Relaxed structures from a DFT study of CH3NCCH2 adsorbed on Al-terminated RuAl(100)

They can include metastable forms and reference structures, such as a clean host or a free molecule. Learned potentials proposed many of the starting structures, and made any amorphous part.

A slab (Al48C3H5NRu36), relaxed in rev-vdW-DF2 with the first 48 atoms held:
93
Lattice="10.7907 0 0 -4.1503 9.9606 0 0 0 25" pbc="T T F"
Al 0 0 6
Al 4.15 0.83 6
Al 8.3 1.66 6
Al 1.66 2.49 6
Al 5.81 3.32 6
Al -0.83 4.15 6
Al 3.32 4.98 6
Al 7.471 5.81 6
Al 0.83 6.64 6
Al 4.98 7.471 6
Al -1.66 8.3 6
Al 2.49 9.131 6
Ru 2.075 0.415 7.496
Ru 6.225 1.245 7.496
Ru -0.415 2.075 7.496
Ru 3.735 2.905 7.496
Ru 7.886 3.735 7.496
Ru 1.245 4.565 7.496
Ru 5.395 5.395 7.496
Ru -1.245 6.225 7.496
Ru 2.905 7.056 7.496
Ru 7.055 7.886 7.496
Ru 0.415 8.716 7.496
Ru 4.565 9.546 7.496
Al 0 0 8.993
Al 4.15 0.83 8.993
Al 8.3 1.66 8.993
Al 1.66 2.49 8.993
Al 5.81 3.32 8.993
Al -0.83 4.15 8.993
Al 3.32 4.98 8.993
Al 7.471 5.81 8.993
Al 0.83 6.64 8.993
Al 4.98 7.471 8.993
Al -1.66 8.3 8.993
Al 2.49 9.131 8.993
Ru 2.075 0.415 10.489
Ru 6.225 1.245 10.489
Ru -0.415 2.075 10.489
Ru 3.735 2.905 10.489
Ru 7.886 3.735 10.489
Ru 1.245 4.565 10.489
Ru 5.395 5.395 10.489
Ru -1.245 6.225 10.489
Ru 2.905 7.056 10.489
Ru 7.055 7.886 10.489
Ru 0.415 8.716 10.489
Ru 4.565 9.546 10.489
Al 0.005 0.018 11.985
Al 4.138 0.825 11.977
Al 8.311 1.662 11.973
Al 1.656 2.474 11.989
Al 5.809 3.327 11.971
Al -0.819 4.117 11.978
Al 3.316 4.975 11.976
Al 7.441 5.808 11.979
Al 0.86 6.644 11.957
Al 4.993 7.47 11.968
Al -1.665 8.331 11.98
Al 2.478 9.13 11.969
Ru -1.239 6.226 13.396
Ru 6.22 1.243 13.517
Ru 3.735 2.904 13.526
Ru 7.904 3.756 13.512
Ru 2.928 7.061 13.504
Ru 7.081 7.882 13.52
Ru 4.559 9.551 13.524
Ru 2.079 0.383 13.583
Ru -0.419 2.098 13.582
Ru 1.213 4.555 13.56
Ru 5.401 5.397 13.553
Ru 0.382 8.705 13.558
Al 0.844 6.643 14.734
Al 4.152 0.833 14.812
Al 8.286 1.685 14.79
Al 1.666 2.478 14.813
Al 5.836 3.324 14.784
Al 3.305 4.985 14.786
Al 5.012 7.479 14.79
Al 2.478 9.12 14.784
Al 6.632 9.948 14.794
Al 7.481 5.81 14.908
Al -0.894 4.2 14.981
Al -1.674 8.217 15.012
C -2.105 6.082 16.544
N -1.191 5.107 16.709
C -1.982 7.414 17.057
H -2.93 7.936 17.239
H 0.623 6.048 17.364
C -0.123 5.285 17.689
H 0.417 4.337 17.821
H -1.21 7.66 17.798
H -0.523 5.616 18.66

A slab (Al48C3H5NRu36), relaxed in rev-vdW-DF2 with the first 48 atoms held:
93
Lattice="10.7907 0 0 -4.1503 9.9606 0 0 0 25" pbc="T T F"
Al 0 0 6
Al 4.15 0.83 6
Al 8.3 1.66 6
Al 1.66 2.49 6
Al 5.81 3.32 6
Al -0.83 4.15 6
Al 3.32 4.98 6
Al 7.471 5.81 6
Al 0.83 6.64 6
Al 4.98 7.471 6
Al -1.66 8.3 6
Al 2.49 9.131 6
Ru 2.075 0.415 7.496
Ru 6.225 1.245 7.496
Ru -0.415 2.075 7.496
Ru 3.735 2.905 7.496
Ru 7.886 3.735 7.496
Ru 1.245 4.565 7.496
Ru 5.395 5.395 7.496
Ru -1.245 6.225 7.496
Ru 2.905 7.056 7.496
Ru 7.055 7.886 7.496
Ru 0.415 8.716 7.496
Ru 4.565 9.546 7.496
Al 0 0 8.993
Al 4.15 0.83 8.993
Al 8.3 1.66 8.993
Al 1.66 2.49 8.993
Al 5.81 3.32 8.993
Al -0.83 4.15 8.993
Al 3.32 4.98 8.993
Al 7.471 5.81 8.993
Al 0.83 6.64 8.993
Al 4.98 7.471 8.993
Al -1.66 8.3 8.993
Al 2.49 9.131 8.993
Ru 2.075 0.415 10.489
Ru 6.225 1.245 10.489
Ru -0.415 2.075 10.489
Ru 3.735 2.905 10.489
Ru 7.886 3.735 10.489
Ru 1.245 4.565 10.489
Ru 5.395 5.395 10.489
Ru -1.245 6.225 10.489
Ru 2.905 7.056 10.489
Ru 7.055 7.886 10.489
Ru 0.415 8.716 10.489
Ru 4.565 9.546 10.489
Al 4.142 0.859 11.957
Al 8.301 1.647 11.978
Al 1.657 2.484 11.976
Al 5.815 3.309 11.969
Al -0.823 4.152 11.971
Al 3.315 4.992 11.968
Al 7.468 5.821 11.973
Al 0.84 6.612 11.979
Al 4.995 7.482 11.985
Al -1.694 8.298 11.978
Al 2.521 9.137 11.98
Al 6.627 9.95 11.989
Ru 0.414 8.721 13.396
Ru -0.416 2.075 13.526
Ru 3.733 2.928 13.504
Ru 7.886 3.73 13.517
Ru 5.403 5.391 13.523
Ru -1.233 6.25 13.513
Ru 2.893 7.078 13.519
Ru 2.079 0.381 13.56
Ru 6.229 1.211 13.557
Ru 1.245 4.571 13.553
Ru 7.079 7.891 13.583
Ru 4.534 9.537 13.583
Al 4.148 0.843 14.735
Al 10.777 0.001 14.814
Al 8.303 1.663 14.812
Al 1.67 2.478 14.786
Al 5.806 3.304 14.784
Al -0.835 4.175 14.784
Al 3.316 5.013 14.79
Al 7.499 5.807 14.79
Al 4.972 7.457 14.793
Al 0.826 6.649 14.908
Al -1.588 8.261 14.982
Al 2.418 9.085 15.012
C 0.615 7.863 16.543
N -0.635 8.335 16.711
C 1.798 8.488 17.056
H 2.644 7.813 17.238
H 3.695 0.412 17.36
C -0.875 9.393 17.687
H 1.73 9.296 17.797
H -1.957 9.533 17.823
H -0.413 9.153 18.658

A slab (Al48C3H5NRu36), relaxed in rev-vdW-DF2 with the first 48 atoms held:
93
Lattice="10.7907 0 0 -4.1503 9.9606 0 0 0 25" pbc="T T F"
Al 0 0 6
Al 4.15 0.83 6
Al 8.3 1.66 6
Al 1.66 2.49 6
Al 5.81 3.32 6
Al -0.83 4.15 6
Al 3.32 4.98 6
Al 7.471 5.81 6
Al 0.83 6.64 6
Al 4.98 7.471 6
Al -1.66 8.3 6
Al 2.49 9.131 6
Ru 2.075 0.415 7.496
Ru 6.225 1.245 7.496
Ru -0.415 2.075 7.496
Ru 3.735 2.905 7.496
Ru 7.886 3.735 7.496
Ru 1.245 4.565 7.496
Ru 5.395 5.395 7.496
Ru -1.245 6.225 7.496
Ru 2.905 7.056 7.496
Ru 7.055 7.886 7.496
Ru 0.415 8.716 7.496
Ru 4.565 9.546 7.496
Al 0 0 8.993
Al 4.15 0.83 8.993
Al 8.3 1.66 8.993
Al 1.66 2.49 8.993
Al 5.81 3.32 8.993
Al -0.83 4.15 8.993
Al 3.32 4.98 8.993
Al 7.471 5.81 8.993
Al 0.83 6.64 8.993
Al 4.98 7.471 8.993
Al -1.66 8.3 8.993
Al 2.49 9.131 8.993
Ru 2.075 0.415 10.489
Ru 6.225 1.245 10.489
Ru -0.415 2.075 10.489
Ru 3.735 2.905 10.489
Ru 7.886 3.735 10.489
Ru 1.245 4.565 10.489
Ru 5.395 5.395 10.489
Ru -1.245 6.225 10.489
Ru 2.905 7.056 10.489
Ru 7.055 7.886 10.489
Ru 0.415 8.716 10.489
Ru 4.565 9.546 10.489
Al 0.007 0.002 11.971
Al 4.145 0.842 11.968
Al 8.298 1.671 11.973
Al 1.67 2.462 11.979
Al 5.825 3.332 11.985
Al -0.865 4.148 11.978
Al 3.351 4.987 11.98
Al 7.457 5.8 11.989
Al 0.822 6.669 11.957
Al 4.98 7.458 11.978
Al -1.663 8.294 11.976
Al 2.495 9.119 11.969
Ru 1.243 4.571 13.396
Ru 6.233 1.241 13.523
Ru -0.403 2.1 13.513
Ru 3.722 2.928 13.519
Ru 7.054 7.885 13.526
Ru 0.412 8.739 13.504
Ru 4.566 9.54 13.517
Ru 2.075 0.421 13.553
Ru 7.909 3.741 13.582
Ru 5.364 5.387 13.583
Ru -1.242 6.192 13.56
Ru 2.908 7.021 13.557
Al 0.828 6.654 14.735
Al -0.006 0.025 14.785
Al 4.146 0.862 14.79
Al 8.329 1.657 14.79
Al 5.802 3.307 14.794
Al 7.457 5.811 14.814
Al 4.982 7.473 14.812
Al -1.65 8.289 14.786
Al 2.486 9.115 14.784
Al 1.656 2.499 14.909
Al -0.758 4.111 14.981
Al 3.247 4.935 15.011
C 1.445 3.715 16.544
N 0.194 4.186 16.709
C 2.626 4.342 17.056
H 3.474 3.669 17.237
H 0.375 6.226 17.35
C -0.045 5.247 17.683
H 2.558 5.151 17.795
H -1.126 5.388 17.82
H 0.419 5.01 18.653

A slab (Al48C3H5NRu36), relaxed in rev-vdW-DF2 with the first 48 atoms held:
93
Lattice="10.7907 0 0 -4.1503 9.9606 0 0 0 25" pbc="T T F"
Al 0 0 6
Al 4.15 0.83 6
Al 8.3 1.66 6
Al 1.66 2.49 6
Al 5.81 3.32 6
Al -0.83 4.15 6
Al 3.32 4.98 6
Al 7.471 5.81 6
Al 0.83 6.64 6
Al 4.98 7.471 6
Al -1.66 8.3 6
Al 2.49 9.131 6
Ru 2.075 0.415 7.496
Ru 6.225 1.245 7.496
Ru -0.415 2.075 7.496
Ru 3.735 2.905 7.496
Ru 7.886 3.735 7.496
Ru 1.245 4.565 7.496
Ru 5.395 5.395 7.496
Ru -1.245 6.225 7.496
Ru 2.905 7.056 7.496
Ru 7.055 7.886 7.496
Ru 0.415 8.716 7.496
Ru 4.565 9.546 7.496
Al 0 0 8.993
Al 4.15 0.83 8.993
Al 8.3 1.66 8.993
Al 1.66 2.49 8.993
Al 5.81 3.32 8.993
Al -0.83 4.15 8.993
Al 3.32 4.98 8.993
Al 7.471 5.81 8.993
Al 0.83 6.64 8.993
Al 4.98 7.471 8.993
Al -1.66 8.3 8.993
Al 2.49 9.131 8.993
Ru 2.075 0.415 10.489
Ru 6.225 1.245 10.489
Ru -0.415 2.075 10.489
Ru 3.735 2.905 10.489
Ru 7.886 3.735 10.489
Ru 1.245 4.565 10.489
Ru 5.395 5.395 10.489
Ru -1.245 6.225 10.489
Ru 2.905 7.056 10.489
Ru 7.055 7.886 10.489
Ru 0.415 8.716 10.489
Ru 4.565 9.546 10.489
Al 8.301 1.68 11.946
Al 2.472 9.123 11.946
Al 4.13 0.832 11.968
Al 1.657 2.481 11.972
Al 5.801 3.338 11.968
Al -0.825 4.14 11.964
Al 3.328 4.987 11.972
Al 7.463 5.817 11.976
Al 0.842 6.639 11.964
Al 5.005 7.457 11.983
Al -1.669 8.304 11.976
Al -4.128 9.943 11.983
Ru 4.547 9.557 13.418
Ru 6.212 1.254 13.509
Ru 3.729 2.909 13.521
Ru 7.884 3.718 13.506
Ru 1.256 4.558 13.521
Ru -1.234 6.218 13.509
Ru 0.43 8.723 13.506
Ru 2.041 0.401 13.576
Ru -0.421 2.061 13.55
Ru 5.395 5.432 13.576
Ru 2.916 7.067 13.55
Ru 7.112 7.848 13.662
Al 4.136 0.833 14.782
Al 8.281 1.636 14.769
Al 1.66 2.485 14.803
Al 5.802 3.332 14.782
Al -0.828 4.153 14.77
Al 3.325 4.982 14.803
Al 7.483 5.698 14.825
Al 0.829 6.637 14.77
Al -1.552 8.333 14.828
Al 2.505 9.158 14.769
Al 10.672 0.001 14.875
Al 4.934 7.579 14.876
C 7.217 7.781 15.853
N 6.096 8.525 16.301
H -1.834 6.628 16.533
C -2.712 7.22 16.798
C 5.828 8.702 17.732
H 4.906 9.296 17.825
H -2.887 7.347 17.87
H 5.674 7.738 18.246
H 6.644 9.244 18.24

A slab (Al48C3H5NRu36), relaxed in rev-vdW-DF2 with the first 48 atoms held:
93
Lattice="10.7907 0 0 -4.1503 9.9606 0 0 0 25" pbc="T T F"
Al 0 0 6
Al 4.15 0.83 6
Al 8.3 1.66 6
Al 1.66 2.49 6
Al 5.81 3.32 6
Al -0.83 4.15 6
Al 3.32 4.98 6
Al 7.471 5.81 6
Al 0.83 6.64 6
Al 4.98 7.471 6
Al -1.66 8.3 6
Al 2.49 9.131 6
Ru 2.075 0.415 7.496
Ru 6.225 1.245 7.496
Ru -0.415 2.075 7.496
Ru 3.735 2.905 7.496
Ru 7.886 3.735 7.496
Ru 1.245 4.565 7.496
Ru 5.395 5.395 7.496
Ru -1.245 6.225 7.496
Ru 2.905 7.056 7.496
Ru 7.055 7.886 7.496
Ru 0.415 8.716 7.496
Ru 4.565 9.546 7.496
Al 0 0 8.993
Al 4.15 0.83 8.993
Al 8.3 1.66 8.993
Al 1.66 2.49 8.993
Al 5.81 3.32 8.993
Al -0.83 4.15 8.993
Al 3.32 4.98 8.993
Al 7.471 5.81 8.993
Al 0.83 6.64 8.993
Al 4.98 7.471 8.993
Al -1.66 8.3 8.993
Al 2.49 9.131 8.993
Ru 2.075 0.415 10.489
Ru 6.225 1.245 10.489
Ru -0.415 2.075 10.489
Ru 3.735 2.905 10.489
Ru 7.886 3.735 10.489
Ru 1.245 4.565 10.489
Ru 5.395 5.395 10.489
Ru -1.245 6.225 10.489
Ru 2.905 7.056 10.489
Ru 7.055 7.886 10.489
Ru 0.415 8.716 10.489
Ru 4.565 9.546 10.489
Al 0.018 0.008 11.955
Al 4.161 0.797 12.013
Al 8.294 1.66 11.959
Al 1.663 2.49 11.965
Al 5.805 3.315 11.961
Al -0.825 4.15 11.959
Al 3.318 4.975 11.962
Al 7.476 5.809 11.956
Al 0.821 6.675 12.002
Al 4.965 7.465 11.951
Al -1.641 8.306 11.977
Al 2.469 9.129 11.978
Ru 2.096 0.416 13.524
Ru 6.214 1.239 13.53
Ru -0.421 2.074 13.52
Ru 3.737 2.903 13.525
Ru 7.886 3.735 13.497
Ru 1.244 4.566 13.522
Ru 5.401 5.398 13.512
Ru -1.234 6.229 13.516
Ru 2.887 7.053 13.515
Ru 7.02 7.876 13.489
Ru 4.601 9.553 13.49
Ru 0.407 8.711 13.836
Al 0.034 0.008 14.777
Al 8.284 1.663 14.776
Al 1.654 2.489 14.774
Al 5.82 3.326 14.776
Al -0.84 4.153 14.779
Al 3.33 4.979 14.775
Al 7.486 5.804 14.773
Al 4.949 7.46 14.775
Al -1.792 8.265 14.78
Al 2.616 9.152 14.775
Al 0.859 6.507 14.946
Al 4.137 0.982 15.021
C 0.377 8.673 15.977
N 0.653 7.503 16.571
C 0.102 9.945 16.753
H -0.856 9.881 17.304
H 5.049 0.193 17.491
C 0.716 7.31 18.008
H 0.364 6.296 18.251
H 1.756 7.401 18.369
H 0.101 8.048 18.543
